Relaxed structures: amorphous SiO2/HfO2 with an oxide layer of 50% Pa and 50% Ta

Each slab has the added oxide between SiO2 below and HfO2 above. Learned potentials melted, quenched and relaxed it. DFT then relaxed only its middle, for up to 12 steps.

A slab (Hf24O116Pa4Si24Ta4), relaxed in r2SCAN:
172
Lattice="10.5 0 0 0 10.5 0 0 0 30" pbc="T T F"
O 3.506 0.895 5.274
O 6.03 0.002 5.401
O 0.724 1.404 5.424
O 8.492 1.073 5.502
O 3.828 8.836 5.713
Si 4.524 10.298 5.937
Si 2.151 1.126 6.157
Si 7.138 0.727 6.347
Si 9.848 1.529 6.281
O 7.426 4.479 6.33
O 1.508 7.546 6.274
O 4.62 3.964 6.386
O 1.972 4.996 6.483
O 9.909 5.659 6.564
O 9.697 3.078 6.688
Si 2.565 8.672 6.757
O 6.497 2.115 6.917
Si 0.924 6.165 6.948
O 1.912 10.171 6.878
Si 6.124 3.7 6.989
Si 8.919 4.444 7.036
O 2.488 2.455 7.053
Si 3.104 3.962 7.053
O 7.571 10.186 7.53
O 4.598 0.019 7.575
O 9.974 0.565 7.594
O 3.237 8.404 8.231
Si 8.942 10.105 8.412
O 6.092 4.233 8.532
O 3.309 4.565 8.518
O 0.801 6.593 8.517
O 9.435 8.549 8.647
O 8.658 4.427 8.654
Si 4.135 9.627 8.86
Si 4.674 4.202 9.373
Si 0.003 7.642 9.478
O 5.383 9.015 9.698
O 3.396 0.245 9.784
O 8.657 0.093 9.921
O 4.543 2.666 9.882
O 9.988 2.509 9.961
Si 8.869 3.653 10.076
O 1.094 8.558 10.236
O 1.997 2.6 10.255
Si 3.341 1.738 10.441
O 4.753 5.325 10.508
O 9.597 7.021 10.651
O 7.534 2.989 10.757
Si 0.649 2.096 11.015
O 0.88 0.502 11.051
O 7.21 6.066 11.139
O 9.39 4.628 11.255
Si 5.737 8.911 11.264
Si 8.587 10.135 11.473
Si 8.758 6.059 11.607
O 7.267 9.193 11.619
Si 0.884 9.481 11.565
Si 5.689 5.952 11.651
O 5.237 7.509 11.904
O 3.447 1.581 12.06
O 9.832 9.302 12.074
O 4.753 9.852 12.138
Si 7.432 2.242 12.196
O 8.471 1.005 12.317
O 5.987 1.56 12.271
O 0.379 2.63 12.507
O 2.023 9.096 12.627
Si 4.664 0.872 12.813
O 5.478 5.135 12.991
O 8.797 6.346 13.212
O 7.538 3.187 13.505
O 3.267 6.507 13.506
O 2.398 3.764 13.844
Pa 3.622 8.504 13.916
Ta 3.909 4.754 14.128
O 4.47 0.424 14.326
O 1.54 0.822 14.392
Ta 0.939 2.451 14.376
O 4.985 3.116 14.462
O 0.431 7.526 14.604
Si 6.553 3.014 14.804
Ta 9.645 6.325 14.923
O 0.133 4.802 15.162
O 5.293 8.671 15.184
O 9.75 2.237 15.398
O 6.848 1.524 15.478
O 2.584 8.82 15.729
O 4.055 5.489 15.807
O 6.859 4.213 15.857
Hf 5.576 10.459 16.085
O 9.823 10.068 16.172
O 1.736 2.829 16.251
O 9.293 7.336 16.562
Pa 0.756 8.592 16.637
O 4.093 0.751 17.048
Pa 8.83 1.222 16.971
O 1.497 6.421 16.989
Hf 0.688 4.392 17.169
O 8.904 4.944 17.248
O 7.071 10.277 17.505
Hf 3.413 6.043 17.581
Ta 6.983 4.31 17.786
Pa 2.462 1.575 17.987
O 7.405 2.592 18.106
O 4.155 7.819 18.132
O 1.387 10.186 18.069
O 0.04 2.703 18.167
O 2.51 4.253 18.175
O 5.13 4.787 18.237
Hf 9.111 6.54 18.57
O 9.286 0.272 18.876
O 0.2 7.954 18.951
O 7.624 7.882 19.066
O 0.238 5.223 19.19
O 7.53 5.376 19.295
O 3.789 2.428 19.354
Hf 7.553 9.875 19.607
O 3.773 10.242 19.738
O 2.734 6.384 19.82
Hf 3.979 8.172 20.019
Hf 0.41 10.005 20.035
O 6.369 0.838 20.125
O 1.227 1.344 20.052
Hf 0.365 3.246 20.145
Hf 4.006 4.534 20.149
O 5.184 6.289 20.477
Hf 0.782 6.714 20.621
Hf 4.627 1.234 20.717
O 9.271 6.652 20.726
Hf 7.079 6.772 20.759
O 1.913 8.632 20.829
O 5.913 8.694 20.816
O 5.426 3.426 20.936
O 9.205 3.473 20.937
O 2.16 3.915 20.918
O 9.171 9.355 20.88
O 0.439 5.142 22.482
O 3.924 5.143 22.482
O 7.429 5.142 22.478
O 0.438 10.393 22.486
O 3.933 10.391 22.49
O 7.437 10.392 22.492
O 0.438 2.616 22.685
O 3.936 2.615 22.683
O 7.44 2.617 22.68
O 0.432 7.867 22.678
O 3.932 7.867 22.683
O 7.433 7.866 22.675
Hf 2.187 3.733 22.971
Hf 5.686 3.732 22.964
Hf 9.19 3.731 22.967
Hf 2.182 8.984 22.971
Hf 5.684 8.984 22.974
Hf 9.184 8.984 22.97
Hf 0.438 1.145 24.074
Hf 3.938 1.146 24.074
Hf 7.439 1.149 24.074
Hf 0.432 6.398 24.067
Hf 3.93 6.394 24.068
Hf 7.431 6.396 24.063
O 2.183 5.104 24.444
O 5.679 5.103 24.433
O 9.183 5.106 24.434
O 2.185 10.353 24.446
O 5.686 10.354 24.447
O 9.191 10.353 24.444
O 2.189 2.296 24.501
O 5.69 2.296 24.493
O 9.188 2.296 24.5
O 2.179 7.546 24.497
O 5.684 7.543 24.496
O 9.18 7.546 24.494

A slab (Hf24O116Pa4Si24Ta4), relaxed in r2SCAN:
172
Lattice="10.5 0 0 0 10.5 0 0 0 30" pbc="T T F"
O 4.682 3.587 5.436
O 3.889 1.062 5.521
O 7.399 4.626 5.548
O 5.248 6.187 5.514
O 4.439 8.883 5.611
O 2.062 2.992 5.873
Si 5.783 4.693 5.932
O 0.279 1.008 5.953
O 9.86 3.636 6.125
Si 3.622 2.554 6.16
O 8.658 9.953 6.209
O 9.553 6.292 6.283
Si 5.192 7.603 6.309
Si 4.602 10.347 6.318
Si 0.587 2.57 6.445
Si 8.778 4.847 6.449
O 6.201 0.14 6.486
O 6.732 8.081 6.586
O 0.325 8.695 6.72
Si 10.162 10.208 6.75
Si 7.301 9.563 6.988
Si 10.303 7.266 7.374
O 5.727 4.439 7.524
O 4.367 7.405 7.679
O 3.867 2.398 7.779
O 4.069 10.345 7.863
O 8.222 4.952 7.996
O 1.017 6.368 7.99
O 0.714 2.523 8.061
O 10.142 0.188 8.305
O 9.318 7.638 8.618
O 7.586 9.566 8.591
Si 6.739 4.906 8.682
Si 4.22 1.172 8.805
Si 10.347 1.604 9.072
O 5.845 1.384 9.23
O 3.193 5.767 9.239
O 5.981 6.188 9.207
Si 4.479 6.776 9.152
O 8.74 2.021 9.346
Si 1.638 6.125 9.514
Si 8.448 8.625 9.574
O 6.801 3.762 9.794
Si 7.154 2.181 9.877
O 3.351 1.313 10.126
O 0.88 4.917 10.292
O 0.7 1.389 10.392
O 7.528 7.635 10.414
O 1.524 7.342 10.622
O 4.428 7.466 10.619
O 9.1 9.507 10.796
Si 2.09 0.839 10.994
O 2.157 9.748 10.98
O 8.98 5.56 11.088
O 7.164 1.919 11.478
Si 10.397 4.936 11.589
Si 7.881 6.626 11.628
Si 1.733 8.434 11.812
O 6.446 5.922 11.885
Si 5.086 6.832 11.985
O 10.325 3.4 12.157
O 2.099 1.445 12.496
O 5.617 8.184 12.667
O 0.39 8.761 12.655
Ta 9.133 9.461 12.712
O 8.408 7.602 12.83
O 9.668 0.784 12.851
O 0.312 5.757 12.933
O 4.165 5.914 12.927
O 2.837 8.225 12.994
O 7.221 10.213 13.13
Ta 0.548 2.074 13.421
Pa 7.329 2.55 13.47
O 8.152 4.613 13.541
Si 6.07 9.267 13.721
O 5.633 3.542 14.073
O 4.633 9.82 14.293
Si 3.425 8.674 14.436
O 9.326 2.692 14.49
O 1.329 3.478 14.498
Pa 9.813 4.972 14.677
Hf 4.737 5.223 14.714
O 0.716 0.921 14.988
O 6.714 8.502 15.034
O 9.247 9.21 15.029
O 7.399 1.437 15.311
O 4.115 7.46 15.292
O 2.3 9.256 15.428
Si 8.215 8.171 15.725
O 8.761 6.617 15.796
O 3.409 4.446 15.905
O 6.076 5.968 15.974
O 0.778 5.622 16.131
O 7.879 4.006 16.311
Ta 8.653 2.307 16.465
O 10.383 3.249 16.549
Ta 1.759 3.728 16.524
Pa 0.737 10.105 16.523
Hf 5.461 8.001 16.849
O 2.276 2.015 17.202
O 7.482 8.07 17.199
O 0 8.343 17.291
Hf 7.421 5.707 17.469
O 9.882 0.999 17.591
O 7.535 1.745 17.984
O 9.343 4.824 18.236
Pa 0.24 6.473 18.232
O 4.999 9.383 18.153
O 1.688 4.592 18.284
O 5.578 6.629 18.327
O 1.836 10.056 18.629
O 6.783 4.337 18.876
Hf 2.839 1.325 19.045
O 4.804 1.502 19.017
O 8.565 6.765 19.212
O 1.928 7.031 19.242
O 8.541 9.669 19.233
Hf 6.492 2.44 19.435
Hf 9.187 0.941 19.536
O 2.229 2.77 20.13
Hf 5.245 9.899 20.088
O 8.454 2.77 20.196
Hf 8.606 4.745 20.2
Hf 1.976 4.66 20.304
Hf 5.263 6.734 20.276
Hf 1.928 8.9 20.335
O 3.907 8.236 20.445
O 0.085 8.138 20.533
O 6.517 8.342 20.503
Hf 8.604 8.309 20.537
O 6.846 0.723 20.644
O 3.38 0.172 20.723
O 0.054 5.316 20.652
O 0.111 0.517 20.755
O 3.676 5.527 20.788
O 6.993 5.758 20.92
O 1.765 4.338 22.433
O 5.264 4.338 22.433
O 8.759 4.34 22.436
O 1.775 9.588 22.43
O 5.276 9.588 22.434
O 8.77 9.59 22.43
O 1.768 1.617 22.623
O 5.269 1.616 22.63
O 8.768 1.62 22.627
O 1.769 6.867 22.627
O 5.271 6.867 22.629
O 8.77 6.867 22.628
Hf 0.018 0.505 22.909
Hf 3.518 0.503 22.913
Hf 7.019 0.503 22.916
Hf 0.018 5.754 22.916
Hf 3.519 5.754 22.914
Hf 7.018 5.752 22.917
Hf 1.765 3.089 24.016
Hf 5.265 3.091 24.019
Hf 8.765 3.09 24.02
Hf 1.772 8.341 24.015
Hf 5.273 8.341 24.02
Hf 8.772 8.341 24.017
O 0.017 1.942 24.44
O 3.513 1.946 24.439
O 7.017 1.943 24.444
O 0.01 4.385 24.39
O 3.514 4.388 24.391
O 7.008 4.385 24.394
O 0.022 7.194 24.443
O 3.52 7.197 24.439
O 7.022 7.193 24.445
O 0.021 9.636 24.382
O 3.523 9.639 24.391
O 7.024 9.637 24.392

A slab (Hf24O116Pa4Si24Ta4), relaxed in r2SCAN:
172
Lattice="10.5 0 0 0 10.5 0 0 0 30" pbc="T T F"
O 6.337 0.711 5.341
O 6.951 3.549 5.272
O 4.456 2.57 5.642
O 8.089 6.135 5.597
O 9.718 8.455 5.654
Si 6.037 2.273 5.783
O 7.079 8.586 5.824
O 1.895 8.942 5.806
O 0.237 0.528 5.949
Si 7.242 4.876 6.244
Si 8.378 7.651 6.189
Si 0.393 9.435 6.248
O 2.039 2.406 6.279
O 3.613 6.975 6.333
O 4.548 9.423 6.313
Si 6.135 9.835 6.263
O 5.799 5.492 6.638
Si 3.227 8.515 6.661
O 9.952 2.892 6.77
Si 0.662 1.818 6.855
Si 3.451 2.865 6.898
O 3.433 4.455 7.18
Si 4.321 5.8 7.204
O 6.229 2.314 7.381
O 8.01 4.345 7.589
O 8.595 7.397 7.777
O 6.647 10.227 7.76
O 0.296 9.447 7.861
Si 8.977 3.139 8.052
O 2.76 8.645 8.235
O 3.767 2.085 8.315
Si 6.831 1.205 8.381
O 0.946 1.65 8.465
O 8.358 1.677 8.483
O 4.397 6.359 8.7
Si 1.286 8.733 8.922
O 0.512 7.299 9.099
Si 9.384 7.31 9.148
O 9.87 3.545 9.339
O 6.021 1.381 9.735
Si 4.463 1.878 9.777
Si 0.556 2.512 9.777
O 8.799 8.623 9.902
O 8.981 6.027 10.093
Si 4.279 7.015 10.204
O 1.729 3.432 10.406
O 4.809 8.567 10.388
O 1.298 9.275 10.439
O 4.532 3.33 10.471
O 3.807 0.652 10.608
O 0.048 1.532 10.934
O 2.814 6.985 10.859
O 5.169 5.91 11.061
Si 4.383 9.821 11.391
Si 8.676 8.708 11.488
Si 4.639 4.484 11.588
Si 9.596 5.935 11.585
O 0.659 5.527 11.666
Si 1.678 4.239 11.826
O 8.174 2.205 11.905
O 9.051 10.193 11.911
Si 9.485 1.218 12.071
O 9.702 7.516 12.073
O 7.283 8.26 12.098
O 3.179 4.622 12.267
O 5.658 10.224 12.33
Pa 1.621 8.085 12.359
O 3.265 9.356 12.451
O 8.668 5.043 12.565
O 5.752 3.958 12.676
O 1.006 3.362 12.963
Ta 7.542 3.578 12.999
Si 6.519 9.168 13.233
O 10.002 1.446 13.588
O 0.426 9.326 13.723
O 5.619 8.072 13.992
O 1.789 7.022 14.107
O 7.598 9.898 14.171
Ta 1.015 2.45 14.684
O 7.713 3.04 14.682
O 2.844 2.086 14.779
Pa 9.615 10.119 15.126
Si 5.014 7.631 15.425
O 4.943 5.988 15.522
O 3.591 8.339 15.621
O 0.659 3.861 15.793
O 0.478 1.093 15.852
Hf 1.896 7.517 16.135
O 5.653 0.704 16.216
O 5.393 3.33 16.192
Hf 3.933 1.7 16.394
O 8.48 8.586 16.377
O 0.013 6.521 16.507
O 8.32 0.762 16.588
O 5.958 8.084 16.638
O 0.454 8.954 16.562
Hf 7.203 2.458 16.757
Ta 4.488 4.854 17.01
O 2.853 5.903 17.197
O 8.521 3.764 17.272
O 2.907 0.418 17.428
Hf 10.197 4.748 17.36
Pa 6.765 9.8 17.507
O 3.293 3.299 17.551
Ta 9.598 7.927 17.764
O 2.215 8.083 18.231
O 5.586 5.155 18.431
O 6.486 1.741 18.545
O 9.346 6.204 18.645
O 0.995 4.76 18.902
O 8.128 8.71 18.887
O 5.267 9.647 18.867
O 0.84 1.706 19.054
O 0.057 8.902 19.137
Pa 2.034 10.169 19.175
Hf 2.383 6.425 19.349
Hf 2.299 3.116 19.498
O 3.644 1.661 19.899
O 4.148 7.024 19.941
O 3.432 4.679 20.08
Hf 5.576 1.673 20.356
O 9.128 3.674 20.424
Hf 5.301 5.353 20.524
O 8.715 0.431 20.59
Hf 9.934 5.522 20.647
Hf 5.089 8.702 20.636
O 3.237 9.433 20.603
Hf 10.03 1.922 20.663
Hf 9.452 9.097 20.807
O 1.182 6.703 20.909
O 6.095 3.51 21
O 1.177 3.316 21.142
O 6.271 7.023 21.124
O 8.976 7.14 21.084
O 0.774 10.447 21.063
O 6.144 10.45 21.148
O 5.064 1.756 22.738
O 10.316 1.755 22.731
O 5.065 5.255 22.739
O 10.316 5.256 22.733
O 5.066 8.755 22.738
O 10.316 8.755 22.733
O 2.343 1.75 22.933
O 7.591 1.751 22.934
O 2.343 5.251 22.932
O 7.592 5.251 22.933
O 7.594 8.75 22.934
O 2.344 8.751 22.93
Hf 1.231 0 23.217
Hf 6.48 -0.001 23.223
Hf 1.231 3.501 23.216
Hf 6.479 3.501 23.222
Hf 1.23 7 23.216
Hf 6.48 7 23.222
Hf 3.816 1.749 24.323
Hf 9.068 1.75 24.317
Hf 3.815 5.25 24.322
Hf 9.067 5.25 24.318
Hf 3.815 8.749 24.321
Hf 9.068 8.749 24.32
O 2.671 0 24.745
O 5.111 0.002 24.695
O 7.923 0 24.745
O 10.363 0.004 24.69
O 2.671 3.501 24.744
O 5.112 3.502 24.696
O 7.923 3.501 24.744
O 10.363 3.502 24.688
O 2.67 7 24.743
O 5.111 7.003 24.696
O 7.922 6.999 24.747
O 10.364 7.003 24.69

A slab (Hf24O116Pa4Si24Ta4), relaxed in r2SCAN:
172
Lattice="10.5 0 0 0 10.5 0 0 0 30" pbc="T T F"
O 7.549 8.555 5.359
O 9.002 6.321 5.54
O 10.416 8.448 5.496
O 5.518 10.246 5.703
O 6.22 2.295 5.891
Si 8.935 7.883 5.9
O 3.552 1.296 6
O 8.865 1.651 6.084
O 2.268 9.375 6.112
O 0.997 1.225 6.229
O 2.024 6.709 6.153
O 0.493 4.634 6.299
Si 5.123 1.172 6.381
O 8.237 4.099 6.35
Si 1.264 8.144 6.399
Si 6.49 9.203 6.438
Si 2.34 0.419 6.635
Si 7.66 2.62 6.603
Si 9.44 5.14 6.569
Si 1.809 5.321 7.019
Si 10.136 1.412 7.054
O 3.163 4.462 7.321
O 5.609 8.139 7.293
O 8.773 8.165 7.509
O 7.305 10.165 7.486
O 9.89 0.076 7.932
O 0.75 8.021 7.949
O 5.156 1.197 8.019
O 9.471 5.821 8.046
O 10.246 2.674 8.082
O 2.434 0.303 8.245
O 7.465 2.416 8.207
Si 8.641 9.618 8.211
O 1.423 5.681 8.572
O 5.323 3.706 8.719
Si 4.047 4.688 8.713
O 4.529 6.225 8.725
Si 0.167 6.698 8.745
Si 5.025 7.752 8.769
Si 6.013 2.256 8.916
O 3.753 8.69 9.186
Si 9.732 3.106 9.631
Si 2.993 10.056 9.59
O 8.314 3.911 9.798
O 7.624 6.431 9.821
O 8.471 9.162 9.752
O 6.011 8.275 9.945
O 3.487 4.412 10.205
Si 7.535 7.966 10.337
O 3.84 0.633 10.438
O 6.164 1.704 10.403
O 9.595 1.688 10.391
O 10.394 6.753 10.35
O 0.188 4.118 10.52
Si 7.598 5.049 10.67
O 1.838 9.637 10.665
O 6.112 4.66 11.144
Si 4.929 1.3 11.413
Si 10.298 5.457 11.399
Si 4.521 4.28 11.471
Si 9.41 1.172 11.907
O 8.686 5.354 11.896
O 7.848 7.973 11.917
O 4.45 2.741 11.994
Si 1.347 9.786 12.189
O 10.363 10.398 12.162
O 7.935 0.761 12.337
O 5.327 0.341 12.628
O 4.031 5.256 12.613
O 0.579 5.73 12.775
O 9.888 2.394 12.898
O 1.224 8.357 12.968
O 2.26 0.165 13.248
Ta 7.707 7.235 13.639
O 6.441 5.977 13.772
Hf 6.827 0.277 13.901
O 7.073 8.813 14.345
Si 9.814 2.223 14.495
Hf 4.546 5.366 14.52
Pa 0.98 6.971 14.505
O 2.625 5.991 14.801
O 9.192 6.713 14.751
O 8.617 1.142 14.915
O 0.583 1.428 15.106
O 9.62 3.63 15.246
Ta 1.977 10.478 15.157
O 5.985 1.366 15.301
O 2.98 8.863 15.463
O 4.509 3.782 15.613
O 0.487 9.405 15.642
O 4.97 6.764 15.793
O 7.187 4.433 16.381
Hf 5.949 2.857 16.543
O 0.586 5.766 16.606
O 2.626 0.923 16.657
Pa 9.076 5.116 16.674
Pa 9.456 0.19 16.833
O 8.555 8.912 16.822
Hf 4.176 8.037 16.895
O 5.881 9.035 16.972
O 7.627 1.951 17.573
O 0.02 1.606 17.86
O 2.598 7.084 18.014
O 10.139 4.176 18.413
O 8.327 6.484 18.356
Hf 1.931 1.208 18.528
O 5.295 7.095 18.531
Pa 7.113 8.382 18.476
O 5.393 2.726 18.57
Hf 1.515 5.104 18.585
O 3.062 9.732 18.624
O 0.499 9.796 18.634
O 2.386 3.181 18.661
O 8.291 10.37 18.834
O 5.82 10.343 19.03
Ta 6.906 1.393 19.249
O 0.47 6.818 19.151
Ta 1.726 8.345 19.242
O 3.166 5.16 19.874
O 3.259 1.313 20.171
Hf 4.172 3.243 20.156
Hf 9.736 3.254 20.255
Hf 9.328 6.399 20.269
Hf 4.564 6.563 20.312
O 8.53 8.3 20.261
Hf 4.319 10.034 20.321
Hf 9.717 10.194 20.317
O 8.381 1.671 20.433
O 8.406 4.674 20.491
O 0.464 1.367 20.611
O 3.131 8.202 20.554
O 0.556 4.821 20.687
O 5.518 4.842 20.744
O 5.688 1.608 20.803
O 5.705 8.398 20.755
O 0.58 8.675 20.82
O 4.538 3.174 22.399
O 9.791 3.177 22.39
O 4.54 6.67 22.399
O 9.791 6.669 22.389
O 4.544 10.17 22.397
O 9.794 10.169 22.389
O 1.818 3.165 22.591
O 7.065 3.169 22.594
O 1.818 6.665 22.593
O 7.067 6.668 22.595
O 1.821 10.166 22.588
O 7.068 10.168 22.59
Hf 0.708 1.414 22.873
Hf 5.956 1.418 22.883
Hf 0.705 4.916 22.876
Hf 5.953 4.919 22.884
Hf 0.708 8.414 22.874
Hf 5.957 8.419 22.883
Hf 3.289 3.164 23.983
Hf 8.543 3.168 23.977
Hf 3.29 6.664 23.983
Hf 8.544 6.666 23.978
Hf 3.291 10.164 23.981
Hf 8.545 10.167 23.975
O 9.838 1.42 24.343
O 9.838 8.417 24.345
O 2.144 1.413 24.404
O 4.586 1.418 24.355
O 7.399 1.417 24.404
O 2.143 4.913 24.406
O 4.584 4.919 24.358
O 7.396 4.918 24.407
O 9.837 4.921 24.35
O 2.144 8.416 24.405
O 4.586 8.417 24.354
O 7.398 8.419 24.405

A slab (Hf24O116Pa4Si24Ta4), relaxed in r2SCAN:
172
Lattice="10.5 0 0 0 10.5 0 0 0 30" pbc="T T F"
O 5.884 4.93 5.381
O 6.747 2.186 5.467
O 7.482 9.965 5.533
O 4.007 6.961 5.665
O 6.456 7.503 5.679
O 4.28 2.982 5.83
O 2.395 1.121 5.949
O 2.08 8.963 5.873
Si 5.82 3.424 6.037
O 1.711 3.65 6.033
O 1.597 6.34 6.002
Si 5.43 6.338 6.108
Si 7.099 0.85 6.333
Si 7.484 8.54 6.345
Si 2.645 7.499 6.355
O 8.898 7.745 6.391
Si 2.865 2.581 6.47
O 9.919 5.189 6.452
Si 1.023 4.974 6.644
Si 1.762 10.338 6.704
O 0.201 0.15 7.033
O 5.765 0.5 7.233
Si 9.241 6.435 7.282
O 8.332 1.097 7.353
O 6.34 3.605 7.577
O 5.428 6.012 7.723
O 7.07 8.876 7.893
O 7.943 5.783 7.973
O 2.886 7.628 7.959
O 3.097 2.569 8.069
O 2.472 10.2 8.147
Si 9.657 0.679 8.163
O 1.308 4.886 8.246
Si 6.574 5.019 8.36
O 10.321 6.966 8.403
Si 6.027 9.979 8.483
Si 3.154 8.936 8.881
O 10.076 2.051 8.958
O 4.735 9.194 9.011
O 9.37 9.972 9.191
Si 0.517 5.819 9.305
O 6.652 0.272 9.736
Si 3.207 2.341 9.683
O 6.482 4.89 9.937
O 9.74 5.11 10.024
O 4.339 1.291 10.176
O 1.802 1.804 10.267
O 1.566 6.23 10.443
O 2.658 8.797 10.392
Si 0.223 1.966 10.47
O 3.54 3.703 10.53
Si 9.5 9.793 10.791
Si 5.802 1.056 10.876
O 6.53 2.501 11.042
O 0.141 8.693 11.076
O 10.125 0.714 11.301
Si 6.622 4.075 11.311
O 10.398 3.162 11.501
Si 9.644 4.585 11.545
Si 1.654 8.855 11.633
O 8.176 9.455 11.624
O 8.076 4.449 11.986
Si 3.809 4.086 12.089
Si 1.546 6.123 12.065
O 5.375 4.525 12.249
O 5.827 0.244 12.278
O 2.8 5.253 12.535
O 0.072 5.553 12.475
O 1.898 10.153 12.555
O 1.83 7.596 12.651
O 3.493 2.9 13.147
O 7.983 1.615 13.279
Pa 7.478 10.041 13.548
O 9.615 9.761 13.883
O 7.452 7.802 14.169
Pa 0.874 0.194 14.323
O 9.09 4.747 14.636
Si 3.409 2.77 14.771
Pa 8.118 2.872 14.912
O 10.098 1.864 14.975
O 6.651 4.806 14.964
O 2.284 1.623 15.067
Ta 8.169 6.377 15.164
O 4.834 2.235 15.307
O 7.236 0.732 15.556
O 3.283 4.223 15.55
O 9.742 7.212 15.709
O 2.088 9.102 15.655
O 4.854 9.754 15.937
O 4.674 6.822 15.951
Ta 3.719 8.352 16.398
O 0.051 10.275 16.449
Pa 5.397 4.897 16.621
O 1.956 6.804 16.602
Hf 5.539 1.048 16.745
O 1.12 3.406 16.815
O 8.863 2.97 16.914
O 7.435 6.389 16.907
Hf 0.412 8.311 16.856
Hf 0.021 1.78 17.042
O 6.333 3.074 17.175
Ta 2.048 4.97 17.224
O 3.695 4.788 18.134
O 4.128 0.973 18.247
O 3.84 8.613 18.23
O 9.199 8.218 18.387
O 6.678 1.026 18.572
O 1.288 1.199 18.596
O 9.188 1.201 18.621
O 0.888 5.297 18.602
O 1.28 8.696 18.627
O 6.152 5.274 18.704
Hf 7.895 2.942 18.831
O 8.677 4.878 18.845
O 6.649 8.322 18.786
Ta 7.771 6.594 19.022
Hf 2.635 10.223 19.055
Hf 7.965 9.951 19.163
Hf 5.187 1.397 20.164
Hf 5.146 8.262 20.242
Hf 0.094 1.42 20.281
O 4.066 3.007 20.287
O 9.274 3.012 20.318
Hf 4.889 4.816 20.257
Hf 10.416 4.831 20.283
O 4.081 6.631 20.337
Hf 0.098 8.224 20.251
O 9.189 6.701 20.366
O 4.096 10.075 20.444
O 6.588 3.046 20.459
O 9.408 9.983 20.478
O 1.188 3.155 20.71
O 6.661 6.649 20.674
O 6.665 10.103 20.696
O 1.43 10.167 20.713
O 1.176 6.597 20.785
O 0.182 1.367 22.34
O 5.434 1.364 22.343
O 5.429 4.854 22.345
O 0.181 8.353 22.34
O 5.432 8.354 22.338
O 0.179 4.854 22.351
O 2.707 1.357 22.531
O 7.957 1.36 22.539
O 2.703 4.853 22.545
O 7.954 4.857 22.548
O 2.703 8.351 22.529
O 7.954 8.358 22.536
Hf 1.587 3.104 22.831
Hf 6.839 3.108 22.832
Hf 1.587 6.601 22.83
Hf 6.839 6.606 22.827
Hf 1.591 10.105 22.818
Hf 6.842 10.109 22.826
Hf 4.173 1.354 23.922
Hf 9.426 1.358 23.925
Hf 4.174 4.852 23.927
Hf 9.423 4.856 23.934
Hf 4.172 8.351 23.917
Hf 9.423 8.357 23.923
O 0.215 3.104 24.304
O 5.463 3.106 24.302
O 0.213 6.609 24.301
O 5.463 6.605 24.294
O 0.215 10.109 24.285
O 3.024 10.102 24.343
O 5.463 10.105 24.289
O 3.023 3.1 24.356
O 8.275 3.107 24.361
O 3.025 6.607 24.353
O 8.273 6.612 24.355
O 8.276 10.107 24.354
